Relaxed structures: amorphous Zn54In22Sn19Ga5 oxide

A learned potential made each cell by melting and quenching, and DFT then relaxed it at 0 K.

A cell of the glass, with its volume free (Ga2In10O57Sn8Zn23), relaxed in r2SCAN+rVV10:
100
Lattice="10.7963 0 0 0 10.7963 0 0 0 10.7963" pbc="T T T"
O 0.534 7.983 0.441
O 10.37 2.218 0.494
O 6.827 3.174 0.655
O 3.346 6.762 0.73
Zn 4.716 3.539 0.836
O 0.153 5.334 0.764
O 5.618 10.182 0.849
Zn 3.769 0.086 0.982
O 8.159 0.266 1.096
Zn 2.265 2.169 1.118
O 8.011 5.799 1.172
Ga 2.013 5.201 1.284
Sn 9.685 6.995 1.395
Sn 10.246 0.42 1.477
Zn 6.414 1.298 1.475
O 1.736 0.342 1.716
O 4.3 1.832 1.654
Zn 10.505 3.445 1.944
O 5.208 4.925 2.124
Zn 6.955 9.491 2.08
O 1.666 3.558 2.276
Sn 7.16 4.386 2.371
Ga 4.297 6.51 2.372
O 8.441 8.323 2.427
O 10.724 9.682 2.859
O 9.087 3.98 3.041
O 2.677 5.761 3.033
O 10.163 1.574 3.128
O 6.766 2.413 3.135
O 10.468 6.796 3.326
O 5.246 7.619 3.455
O 2.597 8.634 3.624
Sn 1.71 10.397 3.585
O 6.07 10.384 3.555
Zn 2.775 3.948 3.901
Zn 5.156 1.675 4.017
Zn 8.441 2.175 3.987
Zn 1.565 7.025 4.054
Sn 9.587 8.57 4.129
O 3.492 0.442 4.21
O 7.177 5.126 4.254
Zn 9.185 5.365 4.395
In 4.468 9.33 4.585
Zn 0.095 2.085 4.872
O 4.189 3.179 4.964
In 6.449 6.851 5.041
O 8.955 10.18 5.122
Zn 7.125 10.477 5.175
O 1.082 0.396 5.304
O 1.555 3.193 5.317
O 8.521 7.28 5.308
Zn 2.857 1.661 5.704
O 0.194 8.415 5.716
O 5.93 0.981 5.827
O 9.162 2.056 5.791
O 1.903 6.256 5.856
O 6.194 8.794 6.01
O 9.957 4.949 6.136
Zn 4.828 4.33 6.383
O 3.461 8.882 6.454
O 5.266 6.149 6.571
Zn 9.807 6.872 6.644
In 10.34 10.547 6.679
In 1.261 4.531 6.854
Sn 1.827 7.863 7.033
In 8.861 3.473 7.244
O 6.428 3.38 7.37
Zn 4.772 7.784 7.45
O 3.566 1.296 7.501
Sn 5.598 1.49 7.666
Zn 7.173 9.092 7.66
O 3.21 4.397 7.829
O 0.446 1.179 7.871
O 1.041 9.385 8.073
O 8.938 9.664 8.149
O 0.139 6.875 8.191
O 0.085 3.874 8.48
In 2.203 0.176 8.678
O 2.954 7.406 8.718
O 6.423 10.739 8.69
O 8.249 4.97 8.81
O 8.261 2.233 8.944
Zn 3.243 2.905 9.034
O 6.1 7.999 8.975
Zn 0.167 2.165 9.494
O 5.148 2.406 9.473
Sn 6.819 3.641 9.474
In 3.812 5.724 9.458
In 10.392 8.667 9.453
In 10.137 5.445 9.589
In 8.324 0.339 9.742
O 5.738 5.288 9.935
Zn 5.295 9.498 9.89
O 2.12 1.755 10.032
Zn 7.165 6.613 10.008
O 3.324 9.847 10.141
O 8.993 7.293 10.218
O 10.289 10.535 10.371
Zn 2.379 8.241 10.705
O 3.026 4.254 10.772

A cell of the glass, with its volume free (Ga3In9O57Sn8Zn23), relaxed in r2SCAN+rVV10:
100
Lattice="10.7574 0 0 0 10.7574 0 0 0 10.7574" pbc="T T T"
Sn 0.688 9.839 0.03
Zn 10.695 7.045 0.094
In 6.778 6.399 0.209
Zn 3.371 8.452 0.188
In 8.449 0.756 0.487
Zn 0.482 2.259 0.531
O 5.272 4.994 0.731
O 1.436 8.084 0.88
In 3.435 1.193 1.025
O 9.344 2.646 1.043
Zn 6.168 9.671 0.983
O 4.28 9.981 1.132
Zn 2.504 4.628 1.254
O 9.803 9.979 1.317
O 1.525 0.283 1.4
O 5.496 2.49 1.446
O 6.942 7.981 1.59
O 1.978 2.768 1.654
O 9.93 7.068 1.92
O 7.758 4.986 2.047
O 7.27 0.135 2.205
Zn 8.633 8.697 2.348
O 1.972 6.002 2.517
Sn 5.793 4.271 2.602
Zn 8.52 2.994 2.81
Ga 0.948 7.495 2.757
O 3.75 4.169 2.893
O 4.101 7.85 2.94
Zn 3.297 9.584 2.887
Zn 5.806 1.174 2.97
In 0.21 10.7 3.098
O 3.834 0.963 3.202
Sn 9.06 5.92 3.384
Zn 5.995 7.609 3.364
Ga 3.557 6.125 3.52
O 1.514 9.1 3.542
O 9.568 1.52 3.696
Sn 2.774 2.647 3.83
O 6.713 2.878 3.75
O 5.445 5.766 3.872
O 9.395 9.565 4.012
O 7.873 7.315 4.062
Zn 8.094 0.188 4.161
O 9.295 4.155 4.3
O 1.246 3.813 4.439
O 10.681 6.805 4.377
O 1.375 1.184 4.513
Ga 10.697 2.57 4.785
O 6.336 0.447 4.917
O 2.823 6.161 5.251
O 5.648 8.287 5.372
Zn 10.072 8.416 5.439
Zn 5.822 2.415 5.526
O 3.977 2.994 5.451
Zn 0.947 5.499 5.462
Zn 7.234 7.304 5.924
Zn 1.843 10.66 5.914
Zn 3.968 7.458 6.146
Zn 8.591 3.866 6.162
Sn 5.241 10.089 6.184
Zn 3.661 4.724 6.363
O 3.357 9.391 6.416
O 10.061 2.592 6.494
O 0.485 9.462 6.552
O 7.688 5.536 6.668
O 7.068 2.895 6.917
O 8.814 8.037 6.901
O 10.611 5.39 7.102
O 4.962 1.075 7.211
O 4.791 6.11 7.297
O 2.263 3.873 7.456
O 1.711 1.007 7.609
Zn 6.276 4.734 7.679
O 6.51 9.726 7.69
O 8.927 0.469 7.834
In 1.59 8.643 8.028
In 6.939 1.148 8.125
Sn 10.621 1.539 8.104
In 3.401 2.229 8.052
In 8.985 6.289 8.13
O 2.117 6.705 8.234
O 4.844 3.879 8.626
In 8.674 9.295 8.593
Sn 1.077 4.924 8.68
Zn 3.848 5.968 9.083
Zn 5.965 8.571 9.089
O 0.037 3.169 9.334
O 7.671 7.464 9.34
O 10.494 8.568 9.44
O 7.32 4.724 9.703
O 2.376 9.656 9.65
O 10.137 5.595 9.811
O 7.29 2.092 9.935
O 10.519 0.734 10.021
O 4.112 1.858 9.992
O 4.826 7.459 10.086
O 7.317 10.098 10.138
O 2.461 4.96 10.165
Sn 5.666 3.273 10.335
Zn 8.981 3.869 10.273

A cell of the glass, with its volume free (Ga2In10O58Sn8Zn24), relaxed in r2SCAN+rVV10:
102
Lattice="10.8307 0 0 0 10.8307 0 0 0 10.8307" pbc="T T T"
O 6.344 2.247 0.011
O 3.112 5.908 0.132
Zn 4.359 1.957 0.204
O 9.014 3.174 0.197
Sn 10.365 4.884 0.154
In 1.386 10.826 0.246
O 3.465 0.242 0.261
O 0.442 6.85 0.318
O 5.985 6.712 0.768
O 8.251 8.212 0.806
O 8.281 0.502 0.873
O 0.029 9.425 1.02
O 0.891 3.818 1.2
O 2.704 8.25 1.162
Zn 2.728 4.287 1.301
Zn 4.316 9.663 1.447
O 6.96 4.282 1.566
Zn 4.187 6.786 1.632
Sn 7.837 2.292 1.671
In 7.733 6.389 1.891
Zn 8.884 9.811 1.885
O 3.842 2.733 1.954
O 9.547 5.432 1.954
Sn 0.909 7.881 2.156
O 1.402 0.755 2.274
Zn 0.498 2.427 2.498
O 9.403 2.272 2.925
O 3.706 5.219 2.852
In 5.34 3.81 2.976
Zn 3.152 1.274 3.068
O 4.861 7.945 3.063
O 4.504 10.703 3.063
O 6.562 2.071 3.221
O 10.111 8.69 3.242
O 0.868 6.297 3.467
Zn 10.411 4.734 3.553
O 7.909 10.094 3.644
Zn 0.622 10.353 3.634
O 1.868 8.856 3.752
O 7.783 7.026 3.976
Zn 3.786 9.13 4.117
O 1.104 3.428 4.244
Zn 2.369 4.964 4.21
In 6.197 0.266 4.295
Zn 5.524 6.789 4.352
O 5.966 4.89 4.638
Sn 8.759 8.683 4.749
O 10.726 0.804 4.773
Sn 9.095 1.991 4.917
O 9.176 4.048 4.941
O 2.92 1.269 5.026
Zn 7.829 5.356 4.99
In 0.954 7.453 5.286
O 5.11 9.796 5.599
O 7.54 1.131 5.759
O 2.317 6.018 5.844
Sn 1.215 1.963 5.9
O 10.428 8.818 5.951
O 5.212 6.934 6.255
O 2.456 8.736 6.417
O 7.826 8.65 6.493
In 3.492 10.72 6.567
O 10.159 2.333 6.681
O 10.451 6.028 6.907
O 5.442 2.884 6.97
In 5.704 4.91 7.014
O 7.759 5.46 6.953
Zn 5.96 8.58 7.116
O 1.532 0.399 7.227
O 2.014 3.161 7.321
In 9.538 4.176 7.348
Sn 3.435 7.146 7.277
Zn 6.875 1.78 7.547
Zn 1.48 5.124 7.647
O 3.745 5.237 7.838
In 0.834 9.362 7.794
Zn 3.865 2.534 7.99
In 8.809 6.959 7.991
Zn 8.295 9.721 8.085
O 4.464 0.632 8.23
O 4.476 8.435 8.422
O 8.163 3.09 8.53
O 1.78 6.958 8.493
O 9.896 8.713 8.725
O 7.811 0.523 8.781
O 7.232 8.113 8.849
O 0.214 4.297 9.14
Zn 1.397 2.687 9.249
O 5.92 4.975 9.222
Zn 3.979 10.011 9.466
Zn 9.3 1.659 9.558
O 1.928 9.302 9.619
Zn 4.083 4.898 9.703
O 3.271 3.068 9.85
O 0.296 1.252 9.858
O 8.726 5.708 9.971
Sn 7.35 4.086 10.139
Ga 2.114 7.439 10.271
Zn 6.777 0.312 10.425
Ga 6.636 8.075 10.565
Zn 9.892 8.264 10.579
O 5.666 9.627 10.829

A cell of the glass, with its volume free (GaIn9O56Sn9Zn23), relaxed in r2SCAN+rVV10:
98
Lattice="10.705 0 0 0 10.705 0 0 0 10.705" pbc="T T T"
O 7.19 6.958 0.065
O 0.501 1.192 0.303
O 3.014 3.144 0.449
Zn 2.834 6.697 0.493
O 8.606 10.157 0.69
Sn 7.888 4.252 0.812
O 5.897 4.549 0.775
Zn 7.339 8.665 0.937
O 8.402 2.257 1.023
O 5.873 10.086 0.971
O 9.814 4.453 1.095
Zn 1.923 10.572 1.09
Zn 10.574 6.159 1.238
O 4.431 7.594 1.227
O 1.045 8.872 1.166
Zn 10.299 2.502 1.414
Sn 7.115 0.852 1.598
O 1.768 5.941 1.859
Zn 2.361 4.029 2.023
Zn 9.996 9.549 2.022
Zn 4.365 9.426 2.1
In 5.613 6.176 2.288
O 9.885 7.575 2.499
O 3.078 0.314 2.581
O 7.498 5.123 2.731
O 6.943 7.828 2.711
O 6.254 2.194 2.794
O 0.735 3.18 2.787
Zn 1.35 7.745 2.758
O 0.055 0.285 3.095
O 7.89 10.453 3.218
Zn 1.661 1.472 3.445
O 3.414 3.139 3.411
Ga 8.519 6.659 3.39
In 4.572 1.446 3.839
O 5.15 9.996 3.82
O 4.747 5.843 4.134
O 8.957 2.633 4.315
In 7.069 3.563 4.327
O 2.409 8.181 4.251
O 9.672 5.52 4.378
Sn 6.905 9.085 4.391
In 9.297 0.605 4.52
Sn 10.613 3.811 4.541
Zn 3.398 4.565 4.67
O 7.969 7.471 4.991
O 1.262 2.334 5.207
Zn 3.822 9.491 5.293
O 5.922 2.18 5.4
O 1.54 5.186 5.364
O 3.671 0.796 5.847
O 6.988 4.938 5.864
Sn 1.799 7.365 5.942
O 5.532 8.543 5.888
O 8.028 10.047 5.923
Zn 9.122 6.285 6.081
In 5.445 6.386 6.063
O 10.54 0.207 6.183
Zn 1.802 0.464 6.412
O 10.592 7.769 6.38
O 3.622 3.739 6.487
O 10.274 3.689 6.634
O 3.39 6.577 6.835
O 2.425 9.233 6.777
Sn 1.656 3.599 6.877
Sn 4.814 2.158 7.038
Sn 9.705 9.412 7.221
Zn 10.066 1.909 7.307
In 6.447 9.444 7.557
O 1.298 1.804 7.846
Zn 7.261 4.912 7.864
O 8.944 5.91 7.88
O 5.968 0.724 8.023
O 6.195 6.614 7.993
O 5.953 3.501 8.332
O 8.221 8.843 8.418
O 8.966 0.966 8.495
Zn 2.723 5.908 8.52
O 1.361 4.545 8.638
Zn 2.966 9.258 8.661
O 3.804 2.297 8.791
O 0.197 9.663 8.83
Zn 10.189 4.966 9.013
O 4.981 9.062 9.021
In 7.373 2.069 9.061
Zn 8.468 7.137 9.304
O 8.319 3.96 9.534
O 2.42 7.577 9.518
In 2.036 1.872 9.778
In 5.327 7.148 9.788
O 4.034 5.47 9.896
Zn 9.85 0.117 10.029
Zn 4.937 0.17 9.982
Zn 0.639 8.221 10.013
Sn 4.722 3.541 10.142
O 10.224 6.687 10.124
O 2.971 10.656 10.092
O 5.957 1.824 10.628

A cell of the glass, with its volume free (Ga3In9O57Sn8Zn23), relaxed in r2SCAN+rVV10:
100
Lattice="10.7161 0 0 0 10.7161 0 0 0 10.7161" pbc="T T T"
Zn 0.89 7.577 0.048
Zn 2.838 10.16 0.022
O 6.282 1.888 0.118
Zn 8.81 8.367 0.338
O 7.022 7.525 0.369
O 4.534 4.329 0.525
O 9.891 6.745 0.612
Sn 4.316 2.373 0.712
In 6.2 5.621 0.778
In 8.274 3.05 0.888
O 10.187 4.076 0.855
O 1.888 5.948 0.944
In 5.116 8.378 1.027
O 2.337 2.641 1.117
Zn 7.158 0.244 1.209
Zn 10.615 10.612 1.282
O 8.803 9.911 1.5
O 0.422 8.779 1.895
O 3.221 9.244 1.865
Zn 3.412 5.399 2.146
Sn 0.161 5.609 2.062
O 5.933 9.86 2.173
O 4.929 6.636 2.321
O 7.152 4.492 2.379
O 0.064 1.467 2.498
O 4.791 1.8 2.549
O 7.844 1.769 2.571
Ga 1.889 8.432 2.888
Zn 9.322 8.698 2.949
In 1.846 2.494 3.129
In 4.331 10.582 3.248
Zn 6.252 2.884 3.273
O 9.486 6.711 3.314
O 3.264 4.004 3.421
O 1.512 6.658 3.445
O 0.476 4.232 3.62
Zn 7.7 5.851 3.669
Sn 9.363 1.256 3.84
O 2.526 0.686 3.946
Zn 5.019 7.322 4.122
O 9.111 10.075 4.309
Zn 2.368 5.031 4.718
O 1.57 8.897 4.716
O 4.377 9.082 4.678
O 6.785 7.173 4.778
Zn 10.597 7.177 4.872
Zn 9.982 4.306 5.049
O 8.811 2.618 5.198
O 5.941 2.95 5.154
O 3.737 6.387 5.337
O 0.208 1.311 5.431
O 8.311 5.176 5.495
Sn 1.738 0.021 5.702
Ga 2.605 7.751 5.843
Ga 7.336 3.656 6.119
O 9.172 7.882 6.14
Zn 9.28 9.847 6.193
Zn 5.09 1.703 6.3
O 1.074 6.687 6.37
Zn 5.154 9.361 6.413
O 2.709 4.034 6.538
O 3.215 0.965 6.643
Sn 7.378 6.729 6.642
Zn 4.372 5.116 6.808
O 10.632 4.009 6.852
O 5.965 0.184 7.085
Sn 9.872 2.142 7.123
O 6.249 5.041 7.13
O 3.295 8.849 7.127
O 0.59 9.669 7.056
O 8.929 0.433 7.479
O 5.849 7.878 7.628
O 8.11 3.069 7.709
Sn 1.38 5.076 7.714
In 10.313 7.812 7.93
In 2.877 2.351 8.139
O 5.041 2.679 8.133
O 3.171 6.058 8.218
O 0.757 1.679 8.335
O 8.302 6.91 8.459
Zn 6.571 3.69 8.788
Sn 3.809 7.911 8.815
Zn 0.784 10.336 8.888
O 0.214 6.11 8.966
In 5.633 0.593 9.094
Zn 6.968 8.284 9.202
O 1.955 3.872 9.321
Zn 8.859 0.18 9.394
O 9.911 9.121 9.524
O 2.026 8.572 9.623
Zn 9.195 5.593 9.845
O 3.683 1.205 9.904
O 4.595 9.46 9.894
O 7.187 10.113 9.878
O 7.552 4.551 10.226
Zn 3.102 5.279 10.191
O 9.382 1.732 10.409
O 4.499 6.798 10.356
In 0.665 2.487 10.531
O 1.146 0.358 10.654

A cell of the glass, with its volume free (Ga2In10O57Sn8Zn23), relaxed in r2SCAN+rVV10:
100
Lattice="10.9356 0 0 0 10.9356 0 0 0 10.9356" pbc="T T T"
Zn 1.907 7.444 0.037
O 0.48 8.831 0.024
Zn 10.676 5.062 0.251
Ga 7.835 0.205 0.421
O 4.55 5.434 0.406
Zn 3.229 4.005 0.572
O 8.577 4.463 0.634
Sn 9.508 8.155 0.558
Zn 1.196 10.554 1.031
O 7.772 7.184 1.086
O 6.255 10.524 1.092
O 0.244 3.438 1.415
O 10.442 6.629 1.617
O 4.949 8.389 1.642
O 8.844 1.083 1.652
O 2.419 6.853 1.837
Zn 9.298 2.91 1.923
Sn 4.5 6.552 2.085
O 2.124 0.959 2.188
O 9.176 9.244 2.225
O 2.927 3.896 2.409
In 8.194 5.647 2.444
Zn 0.764 7.793 2.667
O 6.096 5.54 2.762
O 0.96 9.739 2.861
In 5.452 9.949 2.912
Sn 1.382 2.724 2.996
In 10.069 10.914 3.012
Zn 2.116 5.504 3.231
O 8.576 3.891 3.434
O 10.562 1.855 3.662
O 4.549 0.652 3.799
Zn 8.277 8.619 3.755
O 3.887 6.298 4.037
Sn 2.517 10.88 3.975
O 8.42 6.808 4.152
O 3.56 9.144 4.267
O 1.06 4.358 4.371
Zn 5.434 4.887 4.38
O 1.087 7.348 4.575
O 6.77 9.604 4.558
O 2.234 1.906 4.69
O 7.464 1.411 4.913
O 9.46 9.986 4.921
In 9.179 2.807 5.017
O 4.661 3.354 5.121
Sn 5.436 1.579 5.386
Sn 2.925 7.538 5.439
Zn 2.782 3.68 5.626
Zn 0.412 5.714 5.607
O 1.351 10.58 5.604
Ga 7.967 10.742 5.693
Sn 8.182 6.385 6.039
O 6.337 5.46 6.111
In 0.083 9.024 6.067
Zn 5.81 9.128 6.247
O 2.909 5.602 6.342
Zn 1.101 1.436 6.357
O 10.036 7.085 6.399
O 8.786 4.465 6.479
O 5.027 0.039 6.64
O 10.21 2.04 6.621
O 4.41 7.958 6.807
O 7.389 8.009 6.838
Zn 4.741 5.985 7.036
O 6.218 2.306 7.19
Zn 7.052 3.962 7.234
O 1.76 8.109 7.159
O 2.245 2.773 7.342
O 0.426 5.137 7.463
O 7.655 10.632 7.492
Zn 10.237 3.58 7.756
O 10.28 9.155 8.096
In 3.389 9.301 8.265
In 0.09 7.06 8.4
Sn 6.095 0.721 8.473
In 2.169 4.627 8.458
O 2.083 10.858 8.549
In 8.118 8.811 8.6
O 4.237 5.08 8.665
Zn 2.857 1.629 8.889
O 5.335 9.922 9.091
O 7.036 4.278 9.181
Zn 5.223 3.578 9.328
Zn 0.323 10.293 9.291
O 4.687 1.813 9.452
O 9.25 7.06 9.626
O 6.358 7.493 9.595
O 10.17 3.542 9.651
Zn 4.589 6.652 9.782
O 7.48 1.34 9.905
O 1.12 5.963 9.941
O 3.39 8.11 9.964
Zn 8.364 3.024 10.084
O 2.298 3.205 10.088
In 7.526 5.949 10.337
O 8.533 9.644 10.459
Zn 0.543 2.438 10.617
O 0.226 0.615 10.694
Zn 5.638 9.033 10.82
